Relaxed surfaces of ZnTiO3 (R-3)

Miller indices refer to the conventional cell with roughly a = 5.1 Å, c = 13.9 Å. A slab's termination, or an adsorbate's site, needn't be the most stable one. Unless it was free, the lattice is the bulk crystal's, which may come from another functional.

A (0001) slab with H2O added as an adsorbate (2 H, 37 O, 12 Ti and 12 Zn atoms), relaxed in r2SCAN with the first 30 atoms held:
63
Lattice="0 8.7834 0 -7.6066 4.3917 0 0 0 23.1943" pbc="T T F"
Zn 0 0 6.703
Zn -2.536 4.392 6.703
Zn -5.071 8.783 6.703
O -0.966 1.581 6.937
O -3.421 2.764 6.937
O -5.754 4.438 6.937
O -0.683 4.438 6.937
O -3.502 5.972 6.937
O -5.957 7.156 6.937
O -0.886 7.156 6.937
O -3.219 8.83 6.937
O -6.037 10.364 6.937
Ti -5.071 2.928 7.755
Ti 0 2.928 7.755
Ti -2.536 7.319 7.755
Ti -2.536 1.464 8.249
Ti -5.071 5.856 8.249
Ti 0 5.856 8.249
O -1.58 2.849 9.115
O -4.35 4.336 9.115
O -6.748 5.991 9.115
O -1.677 5.991 9.115
O -4.116 7.24 9.115
O -6.885 8.728 9.115
O -1.814 8.728 9.115
O -4.212 10.382 9.115
O -6.651 11.632 9.115
Zn 0 0 10.019
Zn -2.536 4.392 10.019
Zn -5.071 8.783 10.019
Zn -0.004 2.934 10.664
Zn -2.536 7.317 10.7
Zn -5.072 11.708 10.669
O -0.861 1.335 11.567
O -3.272 2.972 11.602
O -6.032 4.466 11.571
O -0.958 4.465 11.599
O -3.396 5.696 11.562
O -5.798 7.374 11.569
O -0.708 7.366 11.568
O -3.508 8.878 11.565
O -5.927 10.119 11.605
Ti -5.064 5.852 12.438
Ti -2.52 10.23 12.441
Ti -0.011 5.859 12.465
Ti -2.541 4.397 12.946
Ti -5.074 8.758 12.92
Ti -7.601 13.163 12.928
O -6.641 5.734 13.75
O -4.374 7.253 13.709
O -1.647 8.929 13.706
O -1.868 2.875 13.77
O -4.196 4.544 13.757
O -1.594 5.759 13.767
O -6.715 8.933 13.768
O -4.089 10.071 13.843
O -6.921 11.659 13.766
Zn -5.057 11.676 13.939
Zn -0.012 2.918 13.957
Zn -2.527 7.319 14.276
H -3.335 9.185 15.453
O -3.132 8.386 15.988
H -4.001 8.044 16.227

A (0001) slab (36 O, 12 Ti and 12 Zn atoms), relaxed in HSE06+D4 with the first 30 atoms held:
60
Lattice="0 8.7834 0 -7.6066 4.3917 0 0 0 23.1943" pbc="T T F"
Zn 0 0 6.703
Zn -2.536 4.392 6.703
Zn -5.071 8.783 6.703
O -0.966 1.581 6.937
O -3.421 2.764 6.937
O -5.754 4.438 6.937
O -0.683 4.438 6.937
O -3.502 5.972 6.937
O -5.957 7.156 6.937
O -0.886 7.156 6.937
O -3.219 8.83 6.937
O -6.037 10.364 6.937
Ti -5.071 2.928 7.755
Ti 0 2.928 7.755
Ti -2.536 7.319 7.755
Ti -2.536 1.464 8.249
Ti -5.071 5.856 8.249
Ti 0 5.856 8.249
O -1.58 2.849 9.115
O -4.35 4.336 9.115
O -6.748 5.991 9.115
O -1.677 5.991 9.115
O -4.116 7.24 9.115
O -6.885 8.728 9.115
O -1.814 8.728 9.115
O -4.212 10.382 9.115
O -6.651 11.632 9.115
Zn 0 0 10.019
Zn -2.536 4.392 10.019
Zn -5.071 8.783 10.019
Zn -5.071 2.928 10.677
Zn 0 2.928 10.677
Zn -2.536 7.319 10.677
O -0.866 1.324 11.578
O -3.25 2.98 11.578
O -6.027 4.479 11.578
O -0.956 4.479 11.578
O -3.401 5.716 11.578
O -5.785 7.372 11.578
O -0.714 7.372 11.578
O -3.492 8.871 11.578
O -5.937 10.108 11.578
Ti -2.536 1.464 12.434
Ti -5.071 5.856 12.434
Ti 0 5.856 12.434
Ti 0 0 12.914
Ti -2.536 4.392 12.914
Ti -5.071 8.783 12.914
O -1.856 2.886 13.724
O -4.179 4.556 13.724
O -6.642 5.733 13.724
O -1.571 5.733 13.724
O -4.391 7.277 13.724
O -6.715 8.948 13.724
O -1.644 8.948 13.724
O -4.107 10.125 13.724
O -6.927 11.669 13.724
Zn -5.071 2.928 13.97
Zn 0 2.928 13.97
Zn -2.536 7.319 13.97

A (0001) slab with H2O added as an adsorbate (2 H, 37 O, 12 Ti and 12 Zn atoms), relaxed in HSE06+D4 with the first 30 atoms held:
63
Lattice="0 8.7834 0 -7.6066 4.3917 0 0 0 23.1943" pbc="T T F"
Zn 0 0 6.703
Zn -2.536 4.392 6.703
Zn -5.071 8.783 6.703
O -0.966 1.581 6.937
O -3.421 2.764 6.937
O -5.754 4.438 6.937
O -0.683 4.438 6.937
O -3.502 5.972 6.937
O -5.957 7.156 6.937
O -0.886 7.156 6.937
O -3.219 8.83 6.937
O -6.037 10.364 6.937
Ti -5.071 2.928 7.755
Ti 0 2.928 7.755
Ti -2.536 7.319 7.755
Ti -2.536 1.464 8.249
Ti -5.071 5.856 8.249
Ti 0 5.856 8.249
O -1.58 2.849 9.115
O -4.35 4.336 9.115
O -6.748 5.991 9.115
O -1.677 5.991 9.115
O -4.116 7.24 9.115
O -6.885 8.728 9.115
O -1.814 8.728 9.115
O -4.212 10.382 9.115
O -6.651 11.632 9.115
Zn 0 0 10.019
Zn -2.536 4.392 10.019
Zn -5.071 8.783 10.019
Zn -7.604 7.321 10.704
Zn -2.533 7.321 10.671
Zn -5.075 11.706 10.666
O -0.871 1.302 11.565
O -3.255 2.975 11.567
O -6.022 4.475 11.568
O -0.954 4.497 11.567
O -3.394 5.715 11.57
O -5.763 7.382 11.562
O -0.722 7.371 11.604
O -3.472 8.863 11.6
O -5.931 10.11 11.598
Ti -2.529 1.486 12.431
Ti -5.071 5.864 12.428
Ti -7.605 10.238 12.454
Ti -7.583 4.404 12.896
Ti -2.528 4.402 12.903
Ti -5.074 8.777 12.921
O -1.843 2.896 13.673
O -4.175 4.559 13.717
O -1.567 5.737 13.733
O -6.63 5.754 13.678
O -4.378 7.274 13.725
O -6.719 8.919 13.734
O -4.094 10.116 13.737
O -6.919 11.682 13.735
O -1.601 8.991 13.809
Zn -5.057 2.923 13.936
Zn -2.513 7.348 13.92
Zn -0.004 2.937 14.24
H -1.21 1.287 15.414
O -0.635 1.867 15.955
H -7.514 5.688 16.219

A (0001) slab with NH3 added as an adsorbate (3 H, 1 N, 36 O, 12 Ti and 12 Zn atoms), relaxed in HSE06+D4 with the first 30 atoms held:
64
Lattice="0 8.7834 0 -7.6066 4.3917 0 0 0 23.1943" pbc="T T F"
Zn 0 0 6.703
Zn -2.536 4.392 6.703
Zn -5.071 8.783 6.703
O -0.966 1.581 6.937
O -3.421 2.764 6.937
O -5.754 4.438 6.937
O -0.683 4.438 6.937
O -3.502 5.972 6.937
O -5.957 7.156 6.937
O -0.886 7.156 6.937
O -3.219 8.83 6.937
O -6.037 10.364 6.937
Ti -5.071 2.928 7.755
Ti 0 2.928 7.755
Ti -2.536 7.319 7.755
Ti -2.536 1.464 8.249
Ti -5.071 5.856 8.249
Ti 0 5.856 8.249
O -1.58 2.849 9.115
O -4.35 4.336 9.115
O -6.748 5.991 9.115
O -1.677 5.991 9.115
O -4.116 7.24 9.115
O -6.885 8.728 9.115
O -1.814 8.728 9.115
O -4.212 10.382 9.115
O -6.651 11.632 9.115
Zn 0 0 10.019
Zn -2.536 4.392 10.019
Zn -5.071 8.783 10.019
Zn -5.071 2.928 10.663
Zn 0 2.928 10.702
Zn -2.535 7.32 10.669
O -0.871 1.309 11.565
O -3.257 2.979 11.582
O -6.022 4.473 11.581
O -0.966 4.492 11.564
O -3.4 5.724 11.59
O -5.769 7.375 11.564
O -0.722 7.369 11.589
O -3.485 8.866 11.59
O -5.933 10.115 11.58
Ti -2.525 1.47 12.44
Ti 0 5.844 12.439
Ti -5.081 5.862 12.44
Ti -7.604 4.4 12.908
Ti -2.53 4.386 12.909
Ti -5.08 8.782 12.908
O -1.844 2.884 13.701
O -4.172 4.561 13.737
O -6.647 5.744 13.7
O -1.566 5.721 13.745
O -4.405 7.279 13.746
O -6.722 8.939 13.699
O -1.636 8.958 13.745
O -4.107 10.116 13.737
O -6.934 11.673 13.737
Zn -5.071 2.928 13.887
Zn -2.536 7.32 13.877
Zn -0.001 2.927 14.228
N -7.581 7.338 16.298
H -6.768 6.842 16.637
H -7.543 8.293 16.631
H -0.806 2.504 16.669
